Relaxed point defects in NbMgLi5N4 (Pmmn)

Each is one defect in a periodic cell, named by the atoms that it adds and removes. Nearby atoms may have rearranged, and its site needn't be the most stable one. Unless it was free, the lattice is the bulk crystal's, which may come from another functional.

C in place of one N atom (CLi40Mg8N31Nb8, charge -1), loosely relaxed in r2SCAN:
88
Lattice="0 0 -9.9079 6.8117 6.756 -4.954 6.8117 -6.756 -4.954" pbc="T T T"
Nb 13.607 -0.002 -18.561
N 10.211 -1.671 -17.073
N 10.214 1.67 -17.07
Nb 10.214 -3.373 -16.072
Mg 10.223 -0.001 -15.809
N 8.511 -3.348 -15.081
N 8.51 3.343 -15.081
N 8.52 -0.001 -14.666
N 11.92 0 -14.659
Mg 6.819 -3.395 -13.921
Mg 6.82 3.39 -13.919
Nb 6.813 -0.007 -13.671
Li 8.827 -1.886 -13.624
Li 11.613 -1.889 -13.605
Li 8.829 1.883 -13.625
Li 11.611 1.886 -13.606
Li 10.219 -0.001 -13.299
N 6.815 -1.698 -12.657
N 6.814 1.692 -12.66
N 6.801 -5.001 -12.614
N 6.801 4.999 -12.612
N 3.423 -1.688 -12.148
N 10.21 -1.672 -12.132
N 3.422 1.687 -12.142
N 10.21 1.669 -12.128
Li 6.812 -3.37 -11.483
Li 6.812 3.364 -11.483
Li 8.196 -5.252 -11.165
Li 5.426 -5.249 -11.152
Li 5.42 -1.496 -11.17
Li 8.202 -1.493 -11.163
Li 5.421 1.492 -11.168
Li 8.2 1.488 -11.162
Li 5.427 5.248 -11.153
Li 8.196 5.248 -11.163
Nb 3.401 -3.372 -11.124
Nb 10.225 -3.366 -11.11
Mg 3.402 -0.002 -10.859
Mg 10.219 -0.001 -10.855
N 5.1 -3.372 -10.106
N 8.519 -3.369 -10.104
N 5.103 3.367 -10.106
N 8.521 3.364 -10.106
C 1.65 -0.001 -9.681
N 5.134 -0.001 -9.732
N 8.513 0 -9.715
N 11.873 -0.001 -9.693
Mg 6.807 -3.371 -8.975
Mg 6.809 3.367 -8.975
Li 4.775 -1.875 -8.677
Li 8.833 -1.88 -8.662
Nb 6.813 -0.007 -8.712
Li 4.777 1.873 -8.675
Li 8.835 1.877 -8.663
Nb 6.811 6.749 -8.703
Li 1.984 -1.881 -8.643
Li 11.61 -1.886 -8.647
Li 1.984 1.879 -8.648
Li 11.608 1.882 -8.649
Li 3.374 0.002 -8.339
Li 10.238 -0.001 -8.349
N 6.805 -5.044 -7.719
N 6.813 -1.707 -7.7
N 6.812 1.703 -7.704
N 6.805 5.04 -7.715
N 3.425 -1.685 -7.15
N 3.427 1.683 -7.147
Li 6.809 -3.379 -6.528
Li 6.808 3.373 -6.527
Li 5.464 -5.298 -6.165
Li 8.186 -5.259 -6.203
Nb 3.414 -3.384 -6.159
Li 5.416 -1.502 -6.212
Li 8.207 -1.496 -6.208
Li 5.416 1.498 -6.212
Li 8.204 1.494 -6.206
Li 5.46 5.294 -6.166
Li 8.182 5.257 -6.201
Mg 3.403 -0.001 -5.902
N 5.116 -3.384 -5.16
N 5.119 3.377 -5.158
N 1.704 0 -4.754
N 5.109 -0.001 -4.763
Li 2.018 -1.892 -3.708
Li 4.805 -1.892 -3.719
Li 2.019 1.888 -3.71
Li 4.804 1.887 -3.719
Li 3.407 -0.001 -3.391

C in place of one N atom (CLi40Mg8N31Nb8, charge +1, atomic moments summing to 1.1 μB), relaxed in r2SCAN:
88
Lattice="0 0 -9.9079 6.8117 6.756 -4.954 6.8117 -6.756 -4.954" pbc="T T T"
Nb 13.483 0.002 -18.523
N 10.212 -1.68 -17.062
N 10.208 1.674 -17.061
Mg 10.215 -0.001 -15.798
N 8.514 -3.409 -15.057
N 8.513 3.403 -15.059
N 8.513 -0.002 -14.662
N 11.921 -0.002 -14.657
Mg 6.798 -3.376 -13.93
Mg 6.798 3.371 -13.931
Nb 6.811 -0.001 -13.658
Li 8.823 -1.877 -13.612
Li 11.609 -1.887 -13.601
Li 8.824 1.876 -13.615
Li 11.609 1.882 -13.605
Li 10.222 -0.001 -13.296
N 6.817 -1.711 -12.659
N 6.817 1.709 -12.661
N 6.79 -5.044 -12.629
N 6.791 5.044 -12.631
N 3.406 -1.684 -12.138
N 10.218 -1.673 -12.117
N 3.406 1.679 -12.137
N 10.219 1.67 -12.115
Li 6.815 -3.373 -11.475
Li 6.816 3.369 -11.476
Li 5.457 -1.509 -11.158
Li 8.194 -1.497 -11.155
Li 5.458 1.504 -11.157
Li 8.195 1.494 -11.154
Li 8.191 -5.27 -11.139
Li 5.411 -5.249 -11.117
Nb 3.412 -3.378 -11.114
Nb 3.413 3.372 -11.113
Nb 10.216 3.377 -11.125
Li 5.411 5.246 -11.114
Li 8.194 5.268 -11.142
Mg 3.497 -0.002 -10.911
Mg 10.188 -0.001 -10.858
N 5.115 -3.382 -10.114
N 8.516 -3.382 -10.12
N 5.116 3.378 -10.114
N 8.516 3.378 -10.12
C 1.681 -0.001 -9.71
N 5.139 -0.002 -9.723
N 8.516 -0.001 -9.7
N 11.865 0 -9.674
Mg 6.819 -3.384 -8.97
Mg 6.819 3.379 -8.971
Li 4.816 -1.904 -8.67
Li 8.819 -1.896 -8.655
Li 11.534 -1.947 -8.664
Nb 6.823 -0.002 -8.694
Li 4.817 1.901 -8.67
Li 8.819 1.891 -8.656
Li 11.533 1.948 -8.661
Nb 6.811 6.754 -8.7
Li 2.053 -1.973 -8.613
Li 2.05 1.973 -8.608
Li 3.553 0 -8.329
Li 10.174 0.001 -8.333
N 6.805 -5.051 -7.701
N 6.816 -1.712 -7.698
N 6.814 1.71 -7.701
N 6.805 5.048 -7.699
N 3.412 -1.669 -7.182
N 3.414 1.665 -7.18
Li 6.785 -3.372 -6.53
Li 6.785 3.366 -6.531
Li 8.227 -5.188 -6.302
Li 8.228 5.182 -6.3
Li 5.422 -5.257 -6.193
Li 5.426 -1.484 -6.208
Li 8.194 -1.496 -6.201
Li 5.425 1.482 -6.207
Li 8.197 1.495 -6.201
Nb 3.404 3.376 -6.172
Li 5.423 5.255 -6.195
Mg 3.402 -0.001 -5.902
N 5.102 -3.38 -5.161
N 5.102 3.378 -5.161
N 1.7 -0.002 -4.759
N 5.106 -0.002 -4.758
Li 2.032 -1.892 -3.738
Li 4.797 -1.873 -3.716
Li 2.031 1.887 -3.74
Li 4.796 1.872 -3.717
Li 3.392 -0.002 -3.414

C in place of one N atom (CLi40Mg8N31Nb8, atomic moments summing to 0.5 μB), loosely relaxed in r2SCAN:
88
Lattice="0 0 -9.9079 6.8117 6.756 -4.954 6.8117 -6.756 -4.954" pbc="T T T"
Nb 13.527 -0.007 -18.516
N 10.203 -1.683 -17.065
N 10.203 1.677 -17.061
Mg 10.21 -0.003 -15.808
N 8.508 -3.411 -15.062
N 8.509 3.398 -15.062
N 8.511 -0.002 -14.666
N 11.911 -0.002 -14.665
Mg 6.803 -3.393 -13.925
Mg 6.803 3.385 -13.926
Nb 6.808 -0.009 -13.666
Li 8.822 -1.89 -13.616
Li 11.606 -1.89 -13.602
Li 8.824 1.883 -13.619
Li 11.603 1.885 -13.604
Li 10.212 -0.003 -13.296
N 6.815 -1.709 -12.66
N 6.813 1.702 -12.664
N 6.791 -5.033 -12.627
N 6.795 5.029 -12.626
N 3.414 -1.683 -12.148
N 10.207 -1.676 -12.125
N 3.412 1.678 -12.143
N 10.206 1.668 -12.122
Li 6.807 -3.373 -11.479
Li 6.809 3.365 -11.48
Li 5.437 -1.499 -11.164
Li 8.196 -1.495 -11.159
Li 5.439 1.493 -11.163
Li 8.194 1.49 -11.159
Li 8.191 -5.262 -11.144
Li 5.407 -5.246 -11.135
Nb 3.401 -3.366 -11.12
Nb 10.22 -3.365 -11.104
Nb 3.401 3.371 -11.114
Nb 10.219 3.373 -11.115
Li 5.406 5.242 -11.132
Li 8.195 5.256 -11.144
Mg 3.447 -0.003 -10.885
Mg 10.202 -0.002 -10.852
N 5.101 -3.374 -10.114
N 8.513 -3.377 -10.115
N 5.104 3.367 -10.115
N 8.512 3.37 -10.115
C 1.665 0 -9.694
N 5.134 -0.002 -9.722
N 8.506 -0.001 -9.705
N 11.86 0 -9.675
Mg 6.807 -3.377 -8.975
Mg 6.808 3.371 -8.974
Li 4.795 -1.887 -8.67
Li 8.821 -1.89 -8.66
Li 11.564 -1.91 -8.661
Nb 6.813 -0.009 -8.699
Li 4.795 1.884 -8.668
Li 8.823 1.883 -8.66
Li 11.562 1.905 -8.658
Nb 6.802 6.748 -8.715
Li 2.033 -1.919 -8.604
Li 2.03 1.912 -8.6
Li 3.437 0.003 -8.33
Li 10.209 -0.002 -8.342
N 6.794 -5.051 -7.72
N 6.812 -1.711 -7.697
N 6.809 1.705 -7.703
N 6.794 5.045 -7.716
N 3.421 -1.681 -7.159
N 3.422 1.683 -7.152
Li 6.794 -3.388 -6.531
Li 6.792 3.379 -6.531
Li 8.191 -5.269 -6.282
Li 8.188 5.262 -6.275
Li 5.439 -5.29 -6.175
Li 5.418 -1.498 -6.209
Li 8.194 -1.502 -6.205
Li 5.418 1.493 -6.208
Li 8.194 1.5 -6.202
Li 5.438 5.288 -6.176
Mg 3.404 -0.001 -5.902
N 5.108 -3.389 -5.158
N 5.107 3.381 -5.158
N 1.701 -0.002 -4.76
N 5.107 -0.002 -4.759
Li 2.021 -1.893 -3.726
Li 4.799 -1.887 -3.718
Li 2.022 1.887 -3.73
Li 4.798 1.88 -3.718
Li 3.401 -0.002 -3.404
